Relaxed structures from a DFT study of a free-standing (011) film of 3 cation layers cut from monoclinic (P21/c) HfO2; bare

They can include metastable forms, forms that only their symmetry keeps from distorting, and reference structures, such as a clean host or a free molecule. Many lattices were held, and may come from another functional. Learned potentials proposed many of the starting structures, and made any amorphous part.

A film (6 Hf and 12 O atoms), relaxed in r2SCAN+rVV10:
18
Lattice="5.0868 0 0 0.8486 7.3276 0 0 0 19.5" pbc="T T F"
O 4.377 1.026 6.991
Hf 5.094 2.673 7.925
O 0.88 4.735 7.927
O 3.307 3.313 8.297
Hf 5.64 6.862 8.261
O 1.079 0.958 8.631
O 4.316 7.327 9.629
Hf 2.256 4.28 9.667
O 0.614 2.98 9.895
O 1.579 6.203 10.086
Hf 1.792 0.906 10.61
O 3.965 4.859 10.55
O 2.714 2.705 11.128
Hf 5.035 6.383 11.514
Hf 4.638 3.153 11.579
O 5.136 1.099 11.707
O 3.402 7.205 12.126
O 5.51 4.659 12.509
